Relaxed crystal structures

V12O29 (C2/m), relaxed in r2SCAN:
{"group": "C2/m", "cell": {"a": 28.032, "b": 3.585, "c": 10.127, "beta": 102}, "sites": [["V", "4i", 0.0616, 0, 0.0893], ["V", "4i", 0.15, 0, 0.3463], ["V", "4i", 0.1787, 0, 0.0305], ["V", "4i", 0.3047, 0, 0.2117], ["V", "4i", 0.3923, 0, 0.4646], ["V", "4i", 0.4159, 0, 0.1425], ["O", "2a", 0, 0, 0], ["O", "4i", 0.0583, 0, 0.2431], ["O", "4i", 0.0986, 0, 0.9033], ["O", "4i", 0.1252, 0, 0.519], ["O", "4i", 0.1403, 0, 0.1621], ["O", "4i", 0.1928, 0, 0.8441], ["O", "4i", 0.2065, 0, 0.391], ["O", "4i", 0.2345, 0, 0.1209], ["O", "4i", 0.2987, 0, 0.3625], ["O", "4i", 0.3324, 0, 0.01], ["O", "4i", 0.3686, 0, 0.6346], ["O", "4i", 0.3775, 0, 0.2751], ["O", "4i", 0.4286, 0, 0.9566], ["O", "4i", 0.4488, 0, 0.5004], ["O", "4i", 0.4687, 0, 0.2295]]}

Cs2V4O9 (I-42d), relaxed in r2SCAN:
{"group": "I-42d", "cell": {"a": 5.718, "c": 30.549}, "sites": [["Cs", "8d", 0.2712, 0.25, 0.125], ["V", "16e", 0.1411, 0.709, 0.0241], ["O", "4a", 0, 0, 0], ["O", "16e", 0.1213, 0.6867, 0.4839], ["O", "16e", 0.2126, 0.7369, 0.1753]]}

NaV2O4 (Pnma), relaxed in r2SCAN:
{"group": "Pnma", "cell": {"a": 9.155, "b": 2.868, "c": 10.63}, "sites": [["Na", "4c", 0.243, 0.25, 0.1523], ["V", "4c", 0.0626, 0.25, 0.386], ["V", "4c", 0.0849, 0.25, 0.8959], ["O", "4c", 0.0769, 0.25, 0.5709], ["O", "4c", 0.2923, 0.25, 0.8526], ["O", "4c", 0.388, 0.25, 0.5193], ["O", "4c", 0.4793, 0.25, 0.2822]]}

V2WO6 (P42/mnm), relaxed in r2SCAN:
{"group": "P4_2/mnm", "cell": {"a": 4.635, "c": 8.818}, "sites": [["V", "4e", 0, 0, 0.3334], ["W", "2a", 0, 0, 0], ["O", "4f", 0.2922, 0.2922, 0], ["O", "8j", 0.2996, 0.2996, 0.3395]]}

Er2V2O7 (Fd-3m), relaxed in r2SCAN:
{"group": "Fd-3m", "origin": 2, "cell": {"a": 9.929}, "sites": [["Er", "16c", 0, 0, 0], ["V", "16d", 0.5, 0.5, 0.5], ["O", "8a", 0.125, 0.125, 0.125], ["O", "48f", 0.4186, 0.125, 0.125]]}

KV4O8 (I4/m), relaxed in r2SCAN:
{"group": "I4/m", "cell": {"a": 9.826, "c": 2.98}, "sites": [["K", "2a", 0, 0, 0], ["V", "8h", 0.145, 0.3277, 0], ["O", "8h", 0.0399, 0.666, 0], ["O", "8h", 0.3014, 0.6551, 0]]}

FeVO4 (Cmcm), relaxed in r2SCAN:
{"group": "Cmcm", "cell": {"a": 5.597, "b": 8.228, "c": 6.178}, "sites": [["Fe", "4a", 0, 0, 0], ["V", "4c", 0, 0.357, 0.25], ["O", "8f", 0, 0.2367, 0.034], ["O", "8g", 0.2361, 0.9768, 0.25]]}

HgV4O10 (C2/m), relaxed in r2SCAN:
{"group": "C2/m", "cell": {"a": 22.545, "b": 3.606, "c": 9.606, "beta": 92.03}, "sites": [["Hg", "4i", 0.0178, 0, 0.1266], ["V", "4i", 0.1053, 0, 0.4405], ["V", "4i", 0.2426, 0, 0.268], ["V", "4i", 0.3125, 0, 0.9662], ["V", "4i", 0.3789, 0, 0.3017], ["O", "4i", 0.0435, 0, 0.3415], ["O", "4i", 0.1273, 0, 0.6454], ["O", "4i", 0.1619, 0, 0.3368], ["O", "4i", 0.2103, 0, 0.0403], ["O", "4i", 0.27, 0, 0.7813], ["O", "4i", 0.2801, 0, 0.4109], ["O", "4i", 0.3195, 0, 0.1666], ["O", "4i", 0.3805, 0, 0.9269], ["O", "4i", 0.3997, 0, 0.5014], ["O", "4i", 0.4382, 0, 0.2157]]}

RbV4O8 (I4/m), relaxed in r2SCAN:
{"group": "I4/m", "cell": {"a": 9.883, "c": 3.002}, "sites": [["Rb", "2a", 0, 0, 0], ["V", "8h", 0.1478, 0.3314, 0], ["O", "8h", 0.0378, 0.6672, 0], ["O", "8h", 0.2974, 0.6571, 0]]}

NaV4O8 (I4/m), relaxed in r2SCAN:
{"group": "I4/m", "cell": {"a": 9.717, "c": 2.969}, "sites": [["Na", "2a", 0, 0, 0], ["V", "8h", 0.1424, 0.3239, 0], ["O", "8h", 0.0427, 0.6644, 0], ["O", "8h", 0.3066, 0.6526, 0]]}
